Relaxed structures: Cu3Au(111) on HfO2(101) (tetragonal zirconia structure)

The metal film is strained to fit the substrate, and the learned potential PET-MAD placed it. DFT then relaxed the substrate's upper half and the film's two nearest planes, with the rest of the film rigid.

The substrate's slab alone (36 Hf and 72 O atoms), relaxed in r2SCAN+rVV10:
108
Lattice="0 -10.7058 0 12.5706 -3.5686 0 0 0 27.6502" pbc="T T F"
O 11.534 -12.677 5.5
O 5.249 -9.108 5.5
O 11.534 -9.108 5.5
O 5.249 -5.54 5.5
O 11.534 -5.54 5.5
O 5.249 -1.971 5.5
O 1.784 -10.75 5.749
O 8.07 -10.75 5.749
O 1.784 -7.182 5.749
O 8.07 -7.182 5.749
O 1.784 -3.613 5.749
O 8.07 -3.613 5.749
Hf 7.102 -12.555 6.359
Hf 4.037 -10.643 6.448
Hf 10.322 -10.643 6.448
Hf 0.816 -8.986 6.359
Hf 7.102 -8.986 6.359
Hf 4.037 -7.074 6.448
Hf 10.322 -7.074 6.448
Hf 0.816 -5.418 6.359
Hf 7.102 -5.418 6.359
Hf 4.037 -3.506 6.448
Hf 10.322 -3.506 6.448
Hf 0.816 -1.849 6.359
O 9.49 -12.484 7.045
O 3.204 -8.916 7.045
O 9.49 -8.916 7.045
O 3.204 -5.347 7.045
O 9.49 -5.347 7.045
O 3.204 -1.779 7.045
O 5.906 -10.83 7.266
O 12.192 -10.83 7.266
O 5.906 -7.262 7.266
O 12.192 -7.262 7.266
O 5.906 -3.693 7.266
O 12.192 -3.693 7.266
O 7.334 -12.607 8.417
O 1.049 -9.038 8.417
O 7.334 -9.038 8.417
O 1.049 -5.47 8.417
O 7.334 -5.47 8.417
O 1.049 -1.901 8.417
O 3.783 -10.706 8.719
O 10.068 -10.706 8.719
O 3.783 -7.137 8.719
O 10.068 -7.137 8.719
O 3.783 -3.569 8.719
O 10.068 -3.569 8.719
Hf 9.221 -12.49 9.303
Hf 6.078 -10.706 9.303
Hf 12.364 -10.706 9.303
Hf 2.936 -8.922 9.303
Hf 9.221 -8.921 9.303
Hf 6.078 -7.137 9.303
Hf 12.364 -7.137 9.303
Hf 2.936 -5.353 9.303
Hf 9.221 -5.353 9.303
Hf 6.078 -3.569 9.303
Hf 12.364 -3.569 9.303
Hf 2.936 -1.784 9.303
O 11.479 -12.49 9.902
O 5.192 -8.941 9.909
O 11.482 -8.922 9.903
O 5.191 -5.374 9.908
O 11.481 -5.351 9.898
O 5.191 -1.806 9.909
O 1.68 -10.783 10.183
O 7.959 -10.825 10.181
O 7.958 -7.257 10.184
O 1.675 -7.215 10.186
O 7.959 -3.692 10.183
O 1.677 -3.645 10.183
O 9.369 -12.623 11.34
O 9.376 -9.053 11.342
O 3.081 -8.973 11.347
O 9.38 -5.486 11.344
O 3.08 -5.402 11.344
O 3.079 -1.835 11.349
O 5.818 -10.746 11.555
O 12.091 -10.696 11.569
O 5.819 -7.176 11.57
O 12.095 -7.121 11.557
O 5.819 -3.61 11.562
O 12.104 -3.555 11.557
Hf 4.962 -1.827 12.149
Hf 11.239 -12.429 12.156
Hf 8.178 -10.794 12.246
Hf 1.902 -10.725 12.245
Hf 4.961 -8.966 12.151
Hf 11.251 -8.848 12.154
Hf 1.895 -7.16 12.248
Hf 8.177 -7.225 12.247
Hf 4.947 -5.394 12.156
Hf 11.255 -5.28 12.155
Hf 8.177 -3.656 12.245
Hf 1.9 -3.588 12.245
O 7.214 -12.565 12.863
O 7.218 -8.998 12.863
O 0.941 -8.935 12.867
O 0.933 -5.361 12.861
O 7.227 -5.426 12.866
O 0.931 -1.794 12.866
O 10.027 -10.908 13.107
O 3.78 -10.745 13.08
O 10.044 -7.337 13.106
O 3.769 -7.168 13.08
O 10.05 -3.747 13.093
O 3.777 -3.617 13.079

The substrate's slab alone (36 Hf and 72 O atoms), relaxed in r2SCAN+rVV10:
108
Lattice="0 -10.7058 0 12.5706 -3.5686 0 0 0 27.6502" pbc="T T F"
O 11.534 -12.677 5.5
O 5.249 -9.108 5.5
O 11.534 -9.108 5.5
O 5.249 -5.54 5.5
O 11.534 -5.54 5.5
O 5.249 -1.971 5.5
O 1.784 -10.75 5.749
O 8.07 -10.75 5.749
O 1.784 -7.182 5.749
O 8.07 -7.182 5.749
O 1.784 -3.613 5.749
O 8.07 -3.613 5.749
Hf 7.102 -12.555 6.359
Hf 4.037 -10.643 6.448
Hf 10.322 -10.643 6.448
Hf 0.816 -8.986 6.359
Hf 7.102 -8.986 6.359
Hf 4.037 -7.074 6.448
Hf 10.322 -7.074 6.448
Hf 0.816 -5.418 6.359
Hf 7.102 -5.418 6.359
Hf 4.037 -3.506 6.448
Hf 10.322 -3.506 6.448
Hf 0.816 -1.849 6.359
O 9.49 -12.484 7.045
O 3.204 -8.916 7.045
O 9.49 -8.916 7.045
O 3.204 -5.347 7.045
O 9.49 -5.347 7.045
O 3.204 -1.779 7.045
O 5.906 -10.83 7.266
O 12.192 -10.83 7.266
O 5.906 -7.262 7.266
O 12.192 -7.262 7.266
O 5.906 -3.693 7.266
O 12.192 -3.693 7.266
O 7.334 -12.607 8.417
O 1.049 -9.038 8.417
O 7.334 -9.038 8.417
O 1.049 -5.47 8.417
O 7.334 -5.47 8.417
O 1.049 -1.901 8.417
O 3.783 -10.706 8.719
O 10.068 -10.706 8.719
O 3.783 -7.137 8.719
O 10.068 -7.137 8.719
O 3.783 -3.569 8.719
O 10.068 -3.569 8.719
Hf 9.221 -12.49 9.303
Hf 6.078 -10.706 9.303
Hf 12.364 -10.706 9.303
Hf 2.936 -8.922 9.303
Hf 9.221 -8.921 9.303
Hf 6.078 -7.137 9.303
Hf 12.364 -7.137 9.303
Hf 2.936 -5.353 9.303
Hf 9.221 -5.353 9.303
Hf 6.078 -3.569 9.303
Hf 12.364 -3.569 9.303
Hf 2.936 -1.784 9.303
O 11.48 -12.494 9.901
O 5.194 -8.926 9.901
O 11.48 -8.926 9.901
O 5.194 -5.357 9.901
O 11.48 -5.357 9.901
O 5.194 -1.789 9.901
O 1.674 -10.822 10.186
O 7.959 -10.822 10.186
O 1.674 -7.254 10.186
O 7.959 -7.254 10.186
O 1.674 -3.685 10.186
O 7.959 -3.685 10.186
O 9.374 -12.612 11.343
O 3.089 -9.043 11.343
O 9.374 -9.043 11.343
O 3.089 -5.475 11.343
O 9.374 -5.475 11.343
O 3.089 -1.906 11.343
O 5.811 -10.707 11.559
O 12.096 -10.707 11.559
O 5.811 -7.138 11.559
O 12.096 -7.138 11.559
O 5.811 -3.57 11.559
O 12.096 -3.57 11.559
Hf 11.249 -12.44 12.152
Hf 1.898 -10.768 12.246
Hf 8.183 -10.768 12.246
Hf 4.963 -8.871 12.152
Hf 11.249 -8.871 12.152
Hf 1.898 -7.2 12.246
Hf 8.183 -7.2 12.246
Hf 4.963 -5.303 12.152
Hf 11.249 -5.303 12.152
Hf 1.898 -3.631 12.246
Hf 8.183 -3.631 12.246
Hf 4.963 -1.734 12.152
O 7.218 -12.535 12.861
O 0.933 -8.967 12.861
O 7.218 -8.967 12.861
O 0.933 -5.398 12.861
O 7.218 -5.398 12.861
O 0.933 -1.83 12.861
O 3.761 -10.879 13.096
O 10.046 -10.879 13.096
O 3.761 -7.31 13.096
O 10.046 -7.31 13.096
O 3.761 -3.742 13.096
O 10.046 -3.742 13.096

The strained film alone (24 Au and 72 Cu atoms), relaxed in r2SCAN+rVV10:
96
Lattice="0 -10.7058 0 12.5706 -3.5686 0 0 0 27.6502" pbc="T T F"
Au 4.991 -10.689 14.971
Au 9.181 -8.309 14.971
Au 0.801 -7.715 14.971
Au 4.991 -5.336 14.971
Au 9.181 -2.957 14.971
Au 0.801 -2.362 14.971
Cu 11.239 -12.404 15.105
Cu 7.071 -12.201 15.089
Cu 9.178 -10.984 15.1
Cu 0.797 -10.39 15.1
Cu 11.261 -9.822 15.089
Cu 7.049 -9.43 15.105
Cu 2.881 -9.227 15.089
Cu 4.988 -8.011 15.1
Cu 11.239 -7.051 15.105
Cu 7.071 -6.848 15.089
Cu 2.859 -6.456 15.105
Cu 9.178 -5.631 15.1
Cu 0.797 -5.037 15.1
Cu 11.261 -4.469 15.089
Cu 7.049 -4.077 15.105
Cu 2.881 -3.874 15.089
Cu 4.987 -2.658 15.1
Cu 2.859 -1.103 15.105
Cu 9.766 -12.314 17.246
Cu 5.574 -11.998 17.24
Cu 11.868 -11.116 17.238
Cu 3.487 -10.521 17.238
Cu 9.765 -9.619 17.24
Cu 5.576 -9.34 17.246
Cu 1.384 -9.024 17.24
Cu 7.678 -8.142 17.238
Cu 9.766 -6.961 17.246
Cu 5.574 -6.645 17.24
Cu 1.385 -6.366 17.246
Cu 11.868 -5.763 17.238
Cu 3.487 -5.168 17.238
Cu 9.765 -4.266 17.24
Cu 5.576 -3.987 17.246
Cu 1.384 -3.671 17.24
Cu 7.678 -2.789 17.238
Cu 1.385 -1.013 17.246
Au 11.865 -13.793 17.264
Au 7.675 -10.819 17.264
Au 11.865 -8.44 17.264
Au 3.484 -7.845 17.264
Au 7.675 -5.466 17.264
Au 3.484 -2.492 17.264
Cu 10.375 -13.63 19.431
Cu 12.47 -12.441 19.431
Cu 8.28 -12.143 19.431
Cu 4.09 -11.846 19.431
Au 10.375 -10.954 19.431
Cu 6.185 -10.657 19.431
Au 1.995 -10.359 19.431
Cu 12.47 -9.764 19.431
Cu 8.28 -9.467 19.431
Cu 4.09 -9.17 19.431
Cu 10.375 -8.278 19.431
Au 6.185 -7.98 19.431
Cu 1.995 -7.683 19.431
Cu 12.47 -7.088 19.431
Cu 8.28 -6.791 19.431
Cu 4.09 -6.493 19.431
Au 10.375 -5.601 19.431
Cu 6.185 -5.304 19.431
Au 1.995 -5.006 19.431
Cu 12.47 -4.411 19.431
Cu 8.28 -4.114 19.431
Cu 4.09 -3.817 19.431
Au 6.185 -2.627 19.431
Cu 1.995 -2.33 19.431
Cu 11.073 -12.342 21.577
Cu 6.883 -12.044 21.577
Cu 8.978 -10.855 21.577
Au 4.788 -10.557 21.577
Cu 0.598 -10.26 21.577
Cu 11.073 -9.665 21.577
Cu 6.883 -9.368 21.577
Cu 2.693 -9.071 21.577
Au 8.978 -8.178 21.577
Cu 4.788 -7.881 21.577
Au 0.598 -7.584 21.577
Cu 11.073 -6.989 21.577
Cu 6.883 -6.692 21.577
Cu 2.693 -6.394 21.577
Cu 8.978 -5.502 21.577
Au 4.788 -5.205 21.577
Cu 0.598 -4.907 21.577
Cu 11.073 -4.313 21.577
Cu 6.883 -4.015 21.577
Cu 2.693 -3.718 21.577
Au 8.978 -2.825 21.577
Cu 4.788 -2.528 21.577
Au 0.598 -2.231 21.577
Cu 2.693 -1.041 21.577
